Relaxed structures from a DFT study of C2H5 adsorbed on Si-terminated Mo3Si(110)

They can include metastable forms and reference structures, such as a clean host or a free molecule. Learned potentials proposed many of the starting structures, and made any amorphous part.

A slab (C2H5Mo48Si24), relaxed in rev-vdW-DF2 with the first 32 atoms held:
79
Lattice="11.9807 0 0 -3.9936 11.2955 0 0 0 25" pbc="T T F"
Si 5.99 0 6
Si 9.984 1.412 6
Si 1.997 2.824 6
Si 5.99 4.236 6
Si -1.997 5.648 6
Si 1.997 7.06 6
Si 5.99 8.472 6
Si -1.997 9.884 6
Mo 0.499 0.706 6.865
Mo 3.494 0.706 6.865
Mo -0.499 3.53 6.865
Mo 8.486 3.53 6.865
Mo 4.493 6.354 6.865
Mo 7.488 6.354 6.865
Mo 0.499 9.178 6.865
Mo 3.494 9.178 6.865
Mo 7.987 0.706 7.729
Mo 5.99 2.118 7.729
Mo 3.994 3.53 7.729
Mo 1.997 4.942 7.729
Mo 0 6.354 7.729
Mo -1.997 7.766 7.729
Mo 7.987 9.178 7.729
Mo 5.99 10.589 7.729
Mo 1.498 2.118 8.594
Mo 10.483 2.118 8.594
Mo 6.489 4.942 8.594
Mo 9.485 4.942 8.594
Mo 2.496 7.766 8.594
Mo 5.491 7.766 8.594
Mo -1.498 10.589 8.594
Mo 1.498 10.589 8.594
Si 0.008 0.014 9.436
Si 3.987 1.394 9.437
Si 7.997 2.836 9.437
Si 4.006 5.661 9.435
Si 7.972 7.048 9.437
Si 0.008 8.488 9.434
Si 3.987 9.873 9.435
Si 0 4.236 9.451
Mo 9.424 0.621 10.323
Mo 6.552 0.789 10.318
Mo 5.437 3.439 10.316
Mo 2.561 3.604 10.305
Mo -1.451 6.44 10.305
Mo -2.563 9.096 10.316
Mo 6.547 9.265 10.316
Mo 1.453 6.293 10.355
Mo 2.008 9.179 11.146
Mo 1.997 0.706 11.162
Mo -0.001 2.112 11.163
Mo 9.98 3.527 11.163
Mo 7.988 4.941 11.162
Mo 5.987 6.353 11.161
Mo 3.992 7.774 11.153
Mo 0.002 10.586 11.16
Mo 4.445 2.054 12.105
Mo 7.529 2.179 12.109
Mo 0.446 4.867 12.055
Mo 3.533 5.006 12.069
Mo 8.441 7.697 12.107
Mo -0.454 7.825 12.061
Mo 4.445 10.521 12.112
Mo 7.532 10.649 12.108
Si 6.03 0.061 12.684
Si 9.936 1.344 12.692
Si 2.041 2.898 12.687
Si 5.939 4.174 12.683
Si -1.941 5.715 12.688
Si 6.041 8.531 12.68
Si -2.039 9.814 12.682
Si 2.003 7.059 12.842
C 2.05 7.417 14.739
H 3.38 9.148 14.759
H 1.126 7.978 14.972
H 4.202 7.602 15.057
H 1.949 6.435 15.23
C 3.276 8.166 15.252
H 3.208 8.344 16.337

A slab (C2H5Mo48Si24), relaxed in rev-vdW-DF2 with the first 32 atoms held:
79
Lattice="11.9807 0 0 -3.9936 11.2955 0 0 0 25" pbc="T T F"
Si 5.99 0 6
Si 9.984 1.412 6
Si 1.997 2.824 6
Si 5.99 4.236 6
Si -1.997 5.648 6
Si 1.997 7.06 6
Si 5.99 8.472 6
Si -1.997 9.884 6
Mo 0.499 0.706 6.865
Mo 3.494 0.706 6.865
Mo -0.499 3.53 6.865
Mo 8.486 3.53 6.865
Mo 4.493 6.354 6.865
Mo 7.488 6.354 6.865
Mo 0.499 9.178 6.865
Mo 3.494 9.178 6.865
Mo 7.987 0.706 7.729
Mo 5.99 2.118 7.729
Mo 3.994 3.53 7.729
Mo 1.997 4.942 7.729
Mo 0 6.354 7.729
Mo -1.997 7.766 7.729
Mo 7.987 9.178 7.729
Mo 5.99 10.589 7.729
Mo 1.498 2.118 8.594
Mo 10.483 2.118 8.594
Mo 6.489 4.942 8.594
Mo 9.485 4.942 8.594
Mo 2.496 7.766 8.594
Mo 5.491 7.766 8.594
Mo -1.498 10.589 8.594
Mo 1.498 10.589 8.594
Si 3.984 1.4 9.437
Si 7.994 2.842 9.438
Si -0.007 4.223 9.436
Si 4 5.657 9.433
Si 7.98 7.043 9.435
Si 0.015 8.484 9.438
Si 3.981 9.872 9.435
Si -0.001 0 9.452
Mo 9.419 0.632 10.306
Mo 6.544 0.796 10.316
Mo 5.428 3.448 10.319
Mo 2.556 3.614 10.322
Mo 1.441 6.267 10.319
Mo -1.429 6.435 10.316
Mo -2.544 9.092 10.305
Mo 6.532 9.239 10.355
Mo 5.981 6.351 11.146
Mo 3.996 7.756 11.147
Mo 2.001 0.708 11.163
Mo 0.001 2.123 11.162
Mo 9.985 3.53 11.162
Mo 7.986 4.946 11.161
Mo 2.002 9.177 11.16
Mo 0 10.589 11.162
Mo 4.45 2.057 12.109
Mo 7.536 2.185 12.105
Mo 0.456 4.882 12.109
Mo 3.542 5.009 12.111
Mo 8.442 7.707 12.067
Mo -0.452 7.832 12.105
Mo 4.454 10.529 12.069
Mo 7.538 10.661 12.059
Si 6.04 0.064 12.68
Si 9.94 1.34 12.687
Si 2.044 2.891 12.691
Si 5.949 4.175 12.687
Si -1.954 5.717 12.683
Si 1.956 7.001 12.687
Si -2.051 9.817 12.687
Si 5.997 8.462 12.843
C 5.704 8.162 14.722
H 5.512 7.083 14.849
H 3.599 8.737 14.818
H 4.726 10.079 15.135
H 6.652 8.391 15.236
C 4.557 8.998 15.294
H 4.447 8.843 16.379

A slab (C2H5Mo48Si24), relaxed in rev-vdW-DF2 with the first 32 atoms held:
79
Lattice="11.9807 0 0 -3.9936 11.2955 0 0 0 25" pbc="T T F"
Si 5.99 0 6
Si 9.984 1.412 6
Si 1.997 2.824 6
Si 5.99 4.236 6
Si -1.997 5.648 6
Si 1.997 7.06 6
Si 5.99 8.472 6
Si -1.997 9.884 6
Mo 0.499 0.706 6.865
Mo 3.494 0.706 6.865
Mo -0.499 3.53 6.865
Mo 8.486 3.53 6.865
Mo 4.493 6.354 6.865
Mo 7.488 6.354 6.865
Mo 0.499 9.178 6.865
Mo 3.494 9.178 6.865
Mo 7.987 0.706 7.729
Mo 5.99 2.118 7.729
Mo 3.994 3.53 7.729
Mo 1.997 4.942 7.729
Mo 0 6.354 7.729
Mo -1.997 7.766 7.729
Mo 7.987 9.178 7.729
Mo 5.99 10.589 7.729
Mo 1.498 2.118 8.594
Mo 10.483 2.118 8.594
Mo 6.489 4.942 8.594
Mo 9.485 4.942 8.594
Mo 2.496 7.766 8.594
Mo 5.491 7.766 8.594
Mo -1.498 10.589 8.594
Mo 1.498 10.589 8.594
Si 0.013 0.012 9.435
Si 3.979 1.4 9.438
Si 7.994 2.84 9.435
Si -0.007 4.226 9.433
Si 4.001 5.661 9.437
Si 7.981 7.042 9.437
Si 0.01 8.483 9.436
Si 3.994 9.884 9.452
Mo 6.537 0.792 10.306
Mo 5.424 3.449 10.316
Mo 2.552 3.616 10.319
Mo 1.438 6.269 10.322
Mo -1.435 6.436 10.319
Mo -2.55 9.086 10.316
Mo 6.554 9.251 10.305
Mo 9.441 0.646 10.355
Mo -0.001 2.127 11.146
Mo 9.994 3.531 11.147
Mo 1.993 0.705 11.161
Mo 7.989 4.937 11.16
Mo 5.99 6.354 11.162
Mo 3.993 7.761 11.163
Mo 1.993 9.175 11.162
Mo 0 10.589 11.162
Mo 4.445 2.05 12.105
Mo 7.532 2.174 12.069
Mo 0.452 4.874 12.111
Mo 3.537 5.002 12.109
Mo 8.439 7.699 12.105
Mo -0.457 7.827 12.109
Mo 4.442 10.519 12.058
Mo 7.528 10.651 12.066
Si 6.044 0.066 12.687
Si 2.04 2.883 12.687
Si 5.947 4.168 12.68
Si -1.955 5.706 12.687
Si 1.949 6.993 12.691
Si 6.035 8.545 12.687
Si -2.048 9.82 12.682
Si 9.996 1.408 12.843
C 10.18 1.777 14.724
H 8.938 3.572 14.827
H 11.135 2.313 14.855
H 8.049 2.06 15.139
H 10.277 0.804 15.235
C 9.011 2.579 15.299
H 9.121 2.731 16.384

A slab (C2H5Mo48Si24), relaxed in rev-vdW-DF2 with the first 32 atoms held:
79
Lattice="11.9807 0 0 -3.9936 11.2955 0 0 0 25" pbc="T T F"
Si 5.99 0 6
Si 9.984 1.412 6
Si 1.997 2.824 6
Si 5.99 4.236 6
Si -1.997 5.648 6
Si 1.997 7.06 6
Si 5.99 8.472 6
Si -1.997 9.884 6
Mo 0.499 0.706 6.865
Mo 3.494 0.706 6.865
Mo -0.499 3.53 6.865
Mo 8.486 3.53 6.865
Mo 4.493 6.354 6.865
Mo 7.488 6.354 6.865
Mo 0.499 9.178 6.865
Mo 3.494 9.178 6.865
Mo 7.987 0.706 7.729
Mo 5.99 2.118 7.729
Mo 3.994 3.53 7.729
Mo 1.997 4.942 7.729
Mo 0 6.354 7.729
Mo -1.997 7.766 7.729
Mo 7.987 9.178 7.729
Mo 5.99 10.589 7.729
Mo 1.498 2.118 8.594
Mo 10.483 2.118 8.594
Mo 6.489 4.942 8.594
Mo 9.485 4.942 8.594
Mo 2.496 7.766 8.594
Mo 5.491 7.766 8.594
Mo -1.498 10.589 8.594
Mo 1.498 10.589 8.594
Si 0.007 0.01 9.433
Si 3.987 1.396 9.435
Si 8.002 2.836 9.438
Si -0.013 4.224 9.434
Si 7.977 7.048 9.436
Si 0.007 8.49 9.437
Si 3.986 9.87 9.437
Si 3.994 5.648 9.452
Mo 9.428 0.619 10.319
Mo 6.557 0.787 10.316
Mo 5.444 3.444 10.306
Mo 1.433 6.28 10.305
Mo -1.444 6.445 10.316
Mo -2.559 9.095 10.319
Mo 6.549 9.262 10.322
Mo 2.54 3.59 10.355
Mo 1.987 0.705 11.147
Mo 0.001 2.109 11.147
Mo 9.988 3.53 11.161
Mo 7.987 4.943 11.162
Mo 5.995 6.356 11.162
Mo 3.994 7.771 11.163
Mo 1.997 9.178 11.162
Mo -0.002 10.594 11.16
Mo 4.448 2.061 12.069
Mo 7.535 2.186 12.105
Mo 0.459 4.88 12.066
Mo 3.545 5.012 12.058
Mo 8.444 7.705 12.109
Mo -0.452 7.832 12.105
Mo 4.45 10.529 12.109
Mo 7.535 10.657 12.111
Si 6.034 0.068 12.68
Si 9.941 1.353 12.687
Si 5.937 4.17 12.687
Si -1.946 5.711 12.682
Si 1.952 6.986 12.687
Si 6.038 8.539 12.691
Si -2.038 9.825 12.687
Si 1.986 2.828 12.843
C 1.804 2.462 14.725
H 3.015 0.647 14.822
H 0.841 1.943 14.862
H 3.932 2.142 15.127
H 1.727 3.437 15.236
C 2.962 1.641 15.294
H 2.856 1.492 16.38

A slab (C2H5Mo48Si24), relaxed in rev-vdW-DF2 with the first 32 atoms held:
79
Lattice="11.9807 0 0 -3.9936 11.2955 0 0 0 25" pbc="T T F"
Si 5.99 0 6
Si 9.984 1.412 6
Si 1.997 2.824 6
Si 5.99 4.236 6
Si -1.997 5.648 6
Si 1.997 7.06 6
Si 5.99 8.472 6
Si -1.997 9.884 6
Mo 0.499 0.706 6.865
Mo 3.494 0.706 6.865
Mo -0.499 3.53 6.865
Mo 8.486 3.53 6.865
Mo 4.493 6.354 6.865
Mo 7.488 6.354 6.865
Mo 0.499 9.178 6.865
Mo 3.494 9.178 6.865
Mo 7.987 0.706 7.729
Mo 5.99 2.118 7.729
Mo 3.994 3.53 7.729
Mo 1.997 4.942 7.729
Mo 0 6.354 7.729
Mo -1.997 7.766 7.729
Mo 7.987 9.178 7.729
Mo 5.99 10.589 7.729
Mo 1.498 2.118 8.594
Mo 10.483 2.118 8.594
Mo 6.489 4.942 8.594
Mo 9.485 4.942 8.594
Mo 2.496 7.766 8.594
Mo 5.491 7.766 8.594
Mo -1.498 10.589 8.594
Mo 1.498 10.589 8.594
Si 0.007 0.017 9.434
Si 3.987 1.402 9.433
Si 7.994 2.837 9.436
Si -0.007 4.218 9.438
Si 4.003 5.659 9.437
Si 0.013 8.483 9.435
Si 3.979 9.871 9.437
Si 7.987 7.06 9.452
Mo 9.416 0.625 10.316
Mo 6.546 0.792 10.319
Mo 5.431 3.445 10.322
Mo 2.559 3.612 10.319
Mo 1.443 6.263 10.316
Mo -1.432 6.427 10.306
Mo 6.537 9.263 10.305
Mo -2.538 9.116 10.355
Mo 2.006 0.708 11.147
Mo -0.003 10.599 11.147
Mo 0.001 2.114 11.161
Mo 9.983 3.53 11.162
Mo 7.986 4.937 11.162
Mo 5.986 6.352 11.163
Mo 3.994 7.766 11.162
Mo 1.992 9.178 11.16
Mo 4.445 2.051 12.111
Mo 7.531 2.178 12.109
Mo 0.451 4.875 12.105
Mo 3.537 5.003 12.109
Mo 8.437 7.695 12.058
Mo -0.461 7.827 12.069
Mo 4.445 10.523 12.105
Mo 7.532 10.648 12.066
Si 6.032 0.059 12.687
Si 9.941 1.343 12.682
Si 2.038 2.885 12.687
Si 5.943 4.169 12.691
Si -1.952 5.72 12.687
Si 1.947 6.996 12.68
Si 6.044 8.539 12.687
Si -2.005 9.893 12.843
C -1.724 10.19 14.725
H 0.39 9.647 14.834
H -1.551 11.27 14.859
H -0.72 8.287 15.133
H -2.672 9.943 15.233
C -0.569 9.368 15.3
H -0.469 9.518 16.387
